Relaxed surfaces of SbSe7LuY6 (F-43m)

Miller indices refer to the conventional cell with roughly a = 11.6 Å. A slab's termination, or an adsorbate's site, needn't be the most stable one. Unless it was free, the lattice is the bulk crystal's, which may come from another functional.

A (100) slab (2 Lu, 2 Sb, 14 Se and 12 Y atoms), relaxed in r2SCAN with the first 15 atoms held:
30
Lattice="8.22 0 0 0 8.22 0 0 0 24.1425" pbc="T T F"
Sb 0 0 10.619
Se 4.11 0 10.558
Y 2.1 2.1 10.619
Y 6.12 2.1 10.619
Se 4.11 4.11 10.619
Y 2.1 6.12 10.619
Y 6.12 6.12 10.619
Se 0 4.11 10.68
Se 2.012 2.098 13.525
Se 6.208 2.098 13.525
Lu 0 4.11 13.525
Y 4.11 4.11 13.462
Se 2.012 6.122 13.525
Se 6.208 6.122 13.525
Y 0 0 13.588
Se 2.152 1.977 7.64
Se 6.068 1.977 7.64
Se 2.152 6.243 7.64
Se 6.068 6.243 7.64
Y 0 0 7.778
Lu 4.11 0 7.884
Y 4.11 4.11 7.9
Y 2.055 2.008 16.243
Y 6.165 2.008 16.243
Y 2.055 6.212 16.243
Y 6.165 6.212 16.243
Se 0 4.11 16.409
Se 0 0 16.643
Se 4.11 0 16.602
Sb 4.11 4.11 16.847
